Relaxed structures: KLiZnTe2

In KLiZnTe2, every Zn atom was replaced by Be or Mg. Each began in the structure of KLiZnTe2, and the atoms and the lattice relaxed within its symmetry.

KLiZnTe2 (P3m1), relaxed in vdW-DF3-opt2 (Quantum ESPRESSO):
{"group": "P3m1", "cell": {"a": 4.498, "c": 8.21}, "sites": [["K", "1a", 0, 0, 0.9847], ["Li", "1b", "1/3", "2/3", 0.3436], ["Te", "1b", "1/3", "2/3", 0.6919], ["Te", "1c", "2/3", "1/3", 0.2541], ["Zn", "1c", "2/3", "1/3", 0.5719]]}

KLiZnTe2 (P3m1), relaxed in LDA+U (our DFT code):
{"group": "P3m1", "cell": {"a": 4.412, "c": 8.062}, "sites": [["K", "1a", 0, 0, 0.985], ["Li", "1b", "1/3", "2/3", 0.3449], ["Te", "1b", "1/3", "2/3", 0.692], ["Te", "1c", "2/3", "1/3", 0.2524], ["Zn", "1c", "2/3", "1/3", 0.5719]]}

KLiZnTe2 (P3m1), relaxed in LAK (VASP):
{"group": "P3m1", "cell": {"a": 4.597, "c": 8.337}, "sites": [["K", "1a", 0, 0, 0.9868], ["Li", "1b", "1/3", "2/3", 0.3398], ["Te", "1b", "1/3", "2/3", 0.6912], ["Te", "1c", "2/3", "1/3", 0.2554], ["Zn", "1c", "2/3", "1/3", 0.5729]]}

KLiZnTe2 (P3m1), relaxed in HSE06 (our DFT code):
{"group": "P3m1", "cell": {"a": 4.532, "c": 8.352}, "sites": [["K", "1a", 0, 0, 0.9876], ["Li", "1b", "1/3", "2/3", 0.343], ["Te", "1b", "1/3", "2/3", 0.6872], ["Te", "1c", "2/3", "1/3", 0.2575], ["Zn", "1c", "2/3", "1/3", 0.571]]}

KLiZnTe2 (P3m1), relaxed in SCAN0 (VASP):
{"group": "P3m1", "cell": {"a": 4.502, "c": 8.257}, "sites": [["K", "1a", 0, 0, 0.9848], ["Li", "1b", "1/3", "2/3", 0.3429], ["Te", "1b", "1/3", "2/3", 0.6883], ["Te", "1c", "2/3", "1/3", 0.2573], ["Zn", "1c", "2/3", "1/3", 0.5729]]}

KLiBeTe2 (P3m1), relaxed in PBEsol (VASP):
{"group": "P3m1", "cell": {"a": 4.324, "c": 8.138}, "sites": [["Be", "1c", "2/3", "1/3", 0.5643], ["K", "1a", 0, 0, 0.9851], ["Li", "1b", "1/3", "2/3", 0.351], ["Te", "1b", "1/3", "2/3", 0.6787], ["Te", "1c", "2/3", "1/3", 0.2671]]}

KLiBeTe2 (P3m1), relaxed in vdW-DF3-opt2 (Quantum ESPRESSO):
{"group": "P3m1", "cell": {"a": 4.344, "c": 8.095}, "sites": [["Be", "1c", "2/3", "1/3", 0.5652], ["K", "1a", 0, 0, 0.9842], ["Li", "1b", "1/3", "2/3", 0.3491], ["Te", "1b", "1/3", "2/3", 0.6808], ["Te", "1c", "2/3", "1/3", 0.2669]]}

KLiBeTe2 (P3m1), relaxed in LDA+U (our DFT code):
{"group": "P3m1", "cell": {"a": 4.263, "c": 7.966}, "sites": [["Be", "1c", "2/3", "1/3", 0.5656], ["K", "1a", 0, 0, 0.9843], ["Li", "1b", "1/3", "2/3", 0.3503], ["Te", "1b", "1/3", "2/3", 0.681], ["Te", "1c", "2/3", "1/3", 0.265]]}

KLiBeTe2 (P3m1), relaxed in LAK (VASP):
{"group": "P3m1", "cell": {"a": 4.431, "c": 8.202}, "sites": [["Be", "1c", "2/3", "1/3", 0.5655], ["K", "1a", 0, 0, 0.9852], ["Li", "1b", "1/3", "2/3", 0.3471], ["Te", "1b", "1/3", "2/3", 0.6805], ["Te", "1c", "2/3", "1/3", 0.2679]]}

KLiBeTe2 (P3m1), relaxed in HSE06 (our DFT code):
{"group": "P3m1", "cell": {"a": 4.357, "c": 8.218}, "sites": [["Be", "1c", "2/3", "1/3", 0.5637], ["K", "1a", 0, 0, 0.9859], ["Li", "1b", "1/3", "2/3", 0.3499], ["Te", "1b", "1/3", "2/3", 0.6765], ["Te", "1c", "2/3", "1/3", 0.2702]]}

KLiBeTe2 (P3m1), relaxed in SCAN0 (VASP):
{"group": "P3m1", "cell": {"a": 4.351, "c": 8.148}, "sites": [["Be", "1c", "2/3", "1/3", 0.5648], ["K", "1a", 0, 0, 0.9847], ["Li", "1b", "1/3", "2/3", 0.349], ["Te", "1b", "1/3", "2/3", 0.6786], ["Te", "1c", "2/3", "1/3", 0.2691]]}

KLiMgTe2 (P3m1), relaxed in PBEsol (VASP):
{"group": "P3m1", "cell": {"a": 4.629, "c": 8.3}, "sites": [["K", "1a", 0, 0, 0.989], ["Li", "1b", "1/3", "2/3", 0.3347], ["Mg", "1c", "2/3", "1/3", 0.5771], ["Te", "1b", "1/3", "2/3", 0.6968], ["Te", "1c", "2/3", "1/3", 0.2487]]}

KLiMgTe2 (P3m1), relaxed in vdW-DF3-opt2 (Quantum ESPRESSO):
{"group": "P3m1", "cell": {"a": 4.639, "c": 8.263}, "sites": [["K", "1a", 0, 0, 0.988], ["Li", "1b", "1/3", "2/3", 0.3319], ["Mg", "1c", "2/3", "1/3", 0.5789], ["Te", "1b", "1/3", "2/3", 0.6989], ["Te", "1c", "2/3", "1/3", 0.2485]]}

KLiMgTe2 (P3m1), relaxed in LDA+U (our DFT code):
{"group": "P3m1", "cell": {"a": 4.565, "c": 8.103}, "sites": [["K", "1a", 0, 0, 0.9877], ["Li", "1b", "1/3", "2/3", 0.3333], ["Mg", "1c", "2/3", "1/3", 0.5788], ["Te", "1b", "1/3", "2/3", 0.7004], ["Te", "1c", "2/3", "1/3", 0.246]]}

KLiMgTe2 (P3m1), relaxed in LAK (VASP):
{"group": "P3m1", "cell": {"a": 4.702, "c": 8.405}, "sites": [["K", "1a", 0, 0, 0.9893], ["Li", "1b", "1/3", "2/3", 0.33], ["Mg", "1c", "2/3", "1/3", 0.5789], ["Te", "1b", "1/3", "2/3", 0.6969], ["Te", "1c", "2/3", "1/3", 0.2511]]}

KLiMgTe2 (P3m1), relaxed in HSE06 (our DFT code):
{"group": "P3m1", "cell": {"a": 4.658, "c": 8.415}, "sites": [["K", "1a", 0, 0, 0.9902], ["Li", "1b", "1/3", "2/3", 0.3339], ["Mg", "1c", "2/3", "1/3", 0.5766], ["Te", "1b", "1/3", "2/3", 0.6932], ["Te", "1c", "2/3", "1/3", 0.2523]]}

KLiMgTe2 (P3m1), relaxed in SCAN0 (VASP):
{"group": "P3m1", "cell": {"a": 4.641, "c": 8.328}, "sites": [["K", "1a", 0, 0, 0.9888], ["Li", "1b", "1/3", "2/3", 0.3326], ["Mg", "1c", "2/3", "1/3", 0.578], ["Te", "1b", "1/3", "2/3", 0.6951], ["Te", "1c", "2/3", "1/3", 0.2517]]}
